Relaxed crystal structures

AgHgSe (C2/m), relaxed in r2SCAN+rVV10:
{"group": "C2/m", "cell": {"a": 6.148, "b": 5.967, "c": 8.257, "beta": 103.69}, "sites": [["Ag", "4e", 0.25, 0.25, 0], ["Hg", "4i", 0.1401, 0, 0.4035], ["Se", "4i", 0.4429, 0, 0.2373]]}

Ag5Se3 (P-1), relaxed in r2SCAN+rVV10:
{"group": "P-1", "cell": {"a": 6.814, "b": 7.024, "c": 8.506, "alpha": 104.39, "beta": 90.09, "gamma": 120.42}, "sites": [["Ag", "2i", 0.0504, 0.1748, 0.3043], ["Ag", "2i", 0.2437, 0.3397, 0.6417], ["Ag", "2i", 0.2266, 0.6654, 0.4783], ["Ag", "2i", 0.2981, 0.565, 0.1367], ["Ag", "2i", 0.3205, 0.9712, 0.0983], ["Se", "2i", 0.1196, 0.6186, 0.8028], ["Se", "2i", 0.289, 0.2119, 0.9125], ["Se", "2i", 0.3244, 0.0732, 0.4142]]}

AgIn5Se8 (P-42m), relaxed in r2SCAN+rVV10:
{"group": "P-42m", "cell": {"a": 5.799, "c": 11.761}, "sites": [["Ag", "1a", 0, 0, 0], ["In", "1b", 0.5, 0.5, 0.5], ["In", "4m", 0, 0.5, 0.2453], ["Se", "4n", 0.225, 0.225, 0.3883], ["Se", "4n", 0.2754, 0.2754, 0.8836]]}
